Relaxed surfaces of TaNbO4 (P21)

Miller indices refer to the conventional cell with roughly a = 6.0 Å, b = 4.9 Å, c = 5.7 Å, beta = 121.7°. A slab's termination, or an adsorbate's site, needn't be the most stable one. Unless it was free, the lattice is the bulk crystal's, which may come from another functional.

A (001) slab (6 Nb, 24 O and 6 Ta atoms), relaxed in r2SCAN:
36
Lattice="4.8428 0 0 0 5.9964 0 0 0 29.0792" pbc="T T F"
O 2.961 0.705 7.491
O 2.938 3.81 7.493
Ta 2.666 2.254 8.517
Nb 2.193 5.269 8.739
O 1.317 0.999 9.335
O 1.277 3.545 9.253
O 3.887 2.294 9.916
O 3.664 5.19 9.864
Nb 0.077 0.583 10.931
Ta 0.17 3.951 10.864
O 1.114 2.285 11.837
O 1.24 5.246 12.011
O 3.517 0.721 12.314
O 3.62 3.762 12.252
Nb 2.454 2.397 13.271
Ta 2.648 5.11 13.42
O 1.595 0.695 14.281
O 1.471 3.881 14.448
O 3.892 2.103 14.631
O 4.016 5.29 14.798
Ta 0.226 0.874 15.659
Nb 0.033 3.587 15.809
O 1.199 2.223 16.827
O 1.096 5.263 16.765
O 3.662 0.739 17.068
O 3.536 3.7 17.242
Nb 2.498 5.402 18.148
Ta 2.591 2.033 18.216
O 1.243 0.795 19.215
O 1.466 3.69 19.163
O 3.739 4.985 19.744
O 3.698 2.44 19.826
Nb 4.615 0.715 20.34
Ta 0.245 3.731 20.562
O 0.517 2.174 21.586
O 0.539 5.28 21.588

A (001) slab (6 Nb, 24 O and 6 Ta atoms), relaxed in r2SCAN:
36
Lattice="4.8428 0 0 0 5.9964 0 0 0 29.1466" pbc="T T F"
O 4.422 2.174 7.475
O 4.231 5.329 7.575
Nb 4.587 3.741 8.519
Ta 0.23 0.768 8.786
O 1.159 5.057 9.193
O 1.084 2.476 9.418
O 3.609 0.781 9.912
O 3.368 3.711 9.917
Nb 2.237 5.431 10.884
Ta 2.338 2.072 10.99
O 1.31 3.723 11.857
O 1.194 0.855 12.075
O 3.694 5.207 12.211
O 3.715 2.28 12.368
Ta 4.797 3.88 13.268
Nb 4.624 0.579 13.455
O 0.805 2.259 14.342
O 0.967 5.221 14.452
O 3.388 3.768 14.695
O 3.227 0.733 14.805
Nb 2.203 2.413 15.692
Ta 2.376 5.109 15.879
O 1.294 0.712 16.779
O 1.273 3.781 16.936
O 3.615 2.137 17.071
O 3.732 5.265 17.29
Ta 4.76 0.92 18.157
Nb 4.658 3.557 18.263
O 1.188 2.211 19.235
O 0.947 5.277 19.23
O 3.506 0.516 19.728
O 3.581 3.931 19.954
Ta 2.652 2.224 20.361
Nb 2.165 5.248 20.627
O 1.81 3.659 21.572
O 2.001 0.818 21.672

A (010) slab (6 Nb, 24 O and 6 Ta atoms), relaxed in r2SCAN with the first 16 atoms held:
36
Lattice="5.6836 0 0 2.5267 5.0981 0 0 0 29.2166" pbc="T T F"
O 2.629 0.74 11.922
O 6.677 3.287 12.081
O 5.311 0.838 12.293
O 3.953 3.262 12.425
Nb 1.377 0.163 13.29
Ta 5.535 2.391 13.5
O 5.581 4.358 14.343
O 1.534 1.811 14.502
O 2.899 4.26 14.714
O 4.257 1.836 14.846
Nb 6.834 4.935 15.711
Ta 2.675 2.707 15.922
O 2.629 0.74 16.765
O 6.677 3.287 16.924
O 5.311 0.838 17.136
O 3.953 3.262 17.268
O 6.077 1.281 7.444
O 4.424 3.538 7.553
Nb 1.446 0.044 8.428
Ta 5.738 2.668 8.848
O 5.833 4.648 9.173
O 1.781 1.753 9.493
O 2.932 4.393 9.817
O 4.477 1.967 9.984
Nb 6.873 4.943 10.893
Ta 2.65 2.749 11.035
Nb 1.371 0.195 18.181
Ta 5.591 2.396 18.295
O 5.791 4.491 19.194
O 1.599 1.916 19.403
O 3.088 4.294 19.753
O 4.527 2.149 19.966
Nb 4.493 0.128 20.332
Ta 2.711 2.59 20.759
O 3.186 1.019 21.667
O 7.344 3.786 21.752

A (011) slab (6 Nb, 24 O and 6 Ta atoms), relaxed in r2SCAN with the first 12 atoms held:
36
Lattice="5.9964 0 0 2.9922 6.8412 0 0 0 24.8114" pbc="T T F"
O 3.901 5.975 10.871
O 6.677 5.983 11.05
Nb 6.582 2.529 12.307
O 5.088 1.024 12.404
O 2.312 1.203 12.412
O 2.237 3.946 12.378
Nb 8.403 5.881 12.375
Ta 5.103 6.118 12.437
Ta 3.886 2.591 12.544
O 5.264 4.094 12.455
O 6.751 5.955 13.793
O 3.724 6.033 13.941
O 6.636 2.494 7.672
O 3.671 2.602 7.668
O 2.32 0.408 8.745
O 5.162 0.611 8.787
Nb 2.112 2.413 8.787
O 2.163 4.508 8.782
O 5.315 4.666 8.765
Ta 5.095 2.701 8.875
Nb 3.584 5.98 9.018
Ta 6.861 5.978 9.207
O 6.659 2.505 10.301
O 3.757 2.599 10.336
O 6.739 2.541 14.537
O 3.754 2.586 14.528
Nb 6.642 5.986 15.652
Ta 3.932 5.999 15.798
Ta 2.152 2.705 15.916
O 2.274 0.638 16.023
O 2.323 4.678 16.032
O 5.32 0.42 16.112
Nb 5.184 2.434 16.124
O 5.251 4.52 16.073
O 3.665 2.555 17.168
O 6.758 2.583 17.186

A (10-1) slab (6 Nb, 24 O and 6 Ta atoms), relaxed in r2SCAN with the first 12 atoms held:
36
Lattice="4.8428 0 0 0 5.6836 0 0 0 29.222" pbc="T T F"
O 1.322 2.899 12.548
O 0.951 5.581 12.647
Nb 2.319 1.15 13.223
Nb 4.74 3.903 13.55
O 3.372 5.156 14.127
O 3.743 2.155 14.225
O 1.454 1.1 15.223
O 1.11 4.061 15.197
Ta 0.108 2.378 15.777
Ta 2.53 5.202 16.094
O 3.875 0.796 16.648
O 3.532 3.52 16.674
O 1.092 0.397 7.275
O 0.889 3.185 7.822
Nb 1.805 4.675 8.354
Nb 4.818 1.445 8.504
O 3.547 5.467 8.999
O 3.299 2.618 9.087
O 1.031 1.587 10.212
O 1.455 4.289 10.283
Ta 0.005 5.555 10.617
Ta 2.549 2.698 10.938
O 3.501 1.021 11.581
O 3.855 3.972 11.582
O 1.344 5.419 17.635
O 0.933 2.399 17.785
Nb 2.274 3.674 18.331
Nb 0.006 0.715 18.624
O 3.39 2.041 19.177
O 3.643 4.77 19.299
O 1.066 0.911 20.499
O 1.332 3.651 20.476
Ta 2.66 2.103 20.913
Ta 4.733 4.973 20.865
O 3.507 0.593 21.742
O 3.703 3.416 21.736
